Relaxed point defects in GaPbF7 (Imma)

Each is one defect in a periodic cell, named by the atoms that it adds and removes. Nearby atoms may have rearranged, and its site needn't be the most stable one. Unless it was free, the lattice is the bulk crystal's, which may come from another functional.

One interstitial Ag atom (AgF56Ga8Pb8), relaxed in r2SCAN with the lattice free:
73
Lattice="7.2623 0 7.171 -7.3127 0 7.22 0.0756 -11.2919 -21.5865" pbc="T T T"
Pb 0.113 -11.259 -17.993
F 3.699 -10.75 -16.302
F -3.612 -10.625 -16.315
F 0.06 -10.75 -16.091
Pb -3.549 -11.263 -14.434
Pb 3.646 -11.259 -14.4
F 2.208 -9.687 -13.992
F -2.102 -9.743 -13.881
F -5.07 -9.878 -13.757
F 0.046 -8.405 -13.097
Ga -1.777 -8.406 -12.587
Ga 1.867 -8.449 -12.599
F 3.688 -8.492 -12.101
F -3.6 -8.405 -12.076
F 1.516 -9.878 -11.416
F 5.848 -9.809 -11.304
F -1.452 -9.743 -11.292
F -1.44 -7.088 -11.28
F -5.762 -9.687 -11.181
F 1.526 -7.21 -11.205
Pb -0.005 -11.263 -10.74
F 0.057 -10.625 -8.858
F 0.035 -6.147 -8.896
Pb 3.621 -5.638 -7.204
F 2.183 -7.21 -6.797
F -2.14 -9.809 -6.698
F -2.127 -7.154 -6.686
F 5.148 -7.088 -6.723
F -5.095 -7.019 -6.562
F 0.02 -8.492 -5.901
Ga -1.802 -8.491 -5.391
Ga 1.841 -8.449 -5.403
F -3.326 -4.744 -5.432
F -0.278 -4.744 -5.351
F 3.546 -5.092 -5.315
F 1.491 -7.019 -4.22
F -1.478 -7.154 -4.096
Pb -7.225 -5.638 -3.578
Pb -0.03 -5.634 -3.544
F 1.46 -4.119 -3.099
F -1.523 -4.109 -2.988
F 3.626 -6.272 -1.949
F -3.639 -6.147 -1.886
Ga 1.829 -2.803 -1.806
F 0.032 -6.272 -1.663
Ga -1.814 -2.803 -1.641
F 0.016 -2.803 -1.222
F 5.181 -4.109 -0.623
F -5.175 -4.131 -0.462
F 2.198 -4.119 -0.512
F 2.198 -1.486 -0.512
F -2.17 -4.135 -0.365
F -2.17 -1.47 -0.365
Pb 3.688 -5.634 -0.067
F 0.112 -5.093 1.704
F 0.112 -0.513 1.704
Ag 5.46 -2.803 1.78
F -1.485 -4.135 3.974
F -1.485 -1.47 3.974
F 1.52 -4.131 4.071
F -5.853 -1.486 4.12
F 1.52 -1.474 4.071
F 5.739 -1.497 4.183
F -3.671 -2.803 4.831
F 3.634 -2.803 4.968
Ga -1.841 -2.803 5.25
Ga 1.804 -2.803 5.39
F -0.027 -2.803 5.812
F -2.132 -1.497 6.597
F 2.087 -1.474 6.709
F -3.377 -0.861 8.959
F -0.329 -0.861 9.04
F 3.495 -0.513 9.076
